Relaxed structures: P4/nmm AgLaOS(001) on P63/mmc LaSeF(10-10)

2 cells of AgLaOS(001) on 1 of LaSeF(10-10), with [100] along [1-210]; the film is strained by +3.8% and +1.1% in the plane and −2.8% along its normal. The learned potential PET-MAD placed the film on the substrate, for up to three pairs of terminations. DFT then relaxed up to 6 Å on each side of the interface, with the rest of the substrate held and the rest of the film rigid, and the same atoms of each slab alone.

The interface (8 Ag, 10 F, 18 La, 8 O, 8 S and 10 Se atoms), relaxed in r2SCAN+rVV10:
62
Lattice="4.2054 0 0 0 8.193 0 0 0 50.4" pbc="T T F"
F 0 2.047 7.265
La 2.102 2.048 8.476
Se 0.001 4.127 9.632
Se 0 8.161 9.633
F 2.104 2.046 10.835
La 2.102 6.142 10.826
La 0.001 2.049 12.043
F 0.001 6.142 12.068
Se 2.099 4.101 13.267
Se 2.099 8.185 13.266
F 0 2.048 14.481
La 0 6.145 14.481
La 2.103 2.048 15.695
F 2.103 6.145 15.695
Se 0 0 16.909
Se 0 4.096 16.909
F 2.103 2.048 18.123
La 2.103 6.145 18.123
La 0 2.048 19.337
F 0 6.145 19.337
Se 2.102 4.109 20.544
Se 2.102 8.189 20.569
F 4.205 2.164 21.728
La 4.204 6.103 21.808
La 2.102 2.087 22.93
F 2.101 6.034 23.081
Se 4.204 0.053 23.921
Se 4.204 3.995 24.431
La 2.1 6.517 25.603
Ag 2.102 3.224 26.137
Ag 4.204 1.382 26.192
F 4.202 6.736 26.665
S 2.101 0.88 27.483
S 2.099 4.902 27.951
La 4.2 2.92 29.326
La 4.2 6.934 29.285
O 4.2 0.831 30.439
O 2.098 2.865 30.502
O 2.098 6.991 30.457
O 4.2 4.933 30.551
La 2.098 0.832 31.674
La 2.098 4.928 31.674
S 4.2 2.879 33.182
S 4.2 6.975 33.182
Ag 4.199 0.831 34.874
Ag 2.097 2.879 34.862
Ag 4.199 4.927 34.874
Ag 2.097 6.975 34.862
S 2.098 0.831 36.556
S 2.098 4.927 36.556
La 4.2 2.88 38.07
La 4.2 6.976 38.07
O 2.097 2.879 39.239
O 2.097 6.976 39.239
O 4.199 0.831 39.285
O 4.199 4.927 39.285
La 2.097 0.832 40.414
La 2.097 4.928 40.414
S 4.19 2.871 42.045
S 4.19 6.968 42.045
Ag 4.196 0.824 43.197
Ag 4.196 4.921 43.197

The strained slab of P4/nmm AgLaOS(001) alone (8 Ag, 8 La, 8 O and 8 S atoms), relaxed in r2SCAN+rVV10:
32
Lattice="4.2054 0 0 0 8.193 0 0 0 30.24" pbc="T T F"
Ag 2.095 2.9 6.803
Ag 2.097 6.996 6.798
S 1.994 0.85 7.939
S 2.196 4.949 7.939
La 4.198 2.886 9.554
La 4.198 6.983 9.553
O 2.095 2.888 10.718
O 2.096 6.985 10.718
O 4.192 0.84 10.758
O 0 4.936 10.759
La 2.095 0.84 11.923
La 2.095 4.936 11.923
S 4.198 2.887 13.43
S 4.198 6.983 13.43
Ag 4.197 0.839 15.122
Ag 2.095 2.887 15.11
Ag 4.197 4.935 15.122
Ag 2.095 6.983 15.11
S 2.096 0.839 16.804
S 2.096 4.935 16.804
La 4.198 2.888 18.318
La 4.198 6.984 18.318
O 4.197 0.839 19.534
O 2.094 2.887 19.487
O 4.197 4.935 19.534
O 2.094 6.984 19.487
La 2.094 0.84 20.662
La 2.094 4.936 20.662
S 4.187 2.879 22.293
S 4.187 6.976 22.293
Ag 4.194 0.832 23.445
Ag 4.194 4.929 23.445
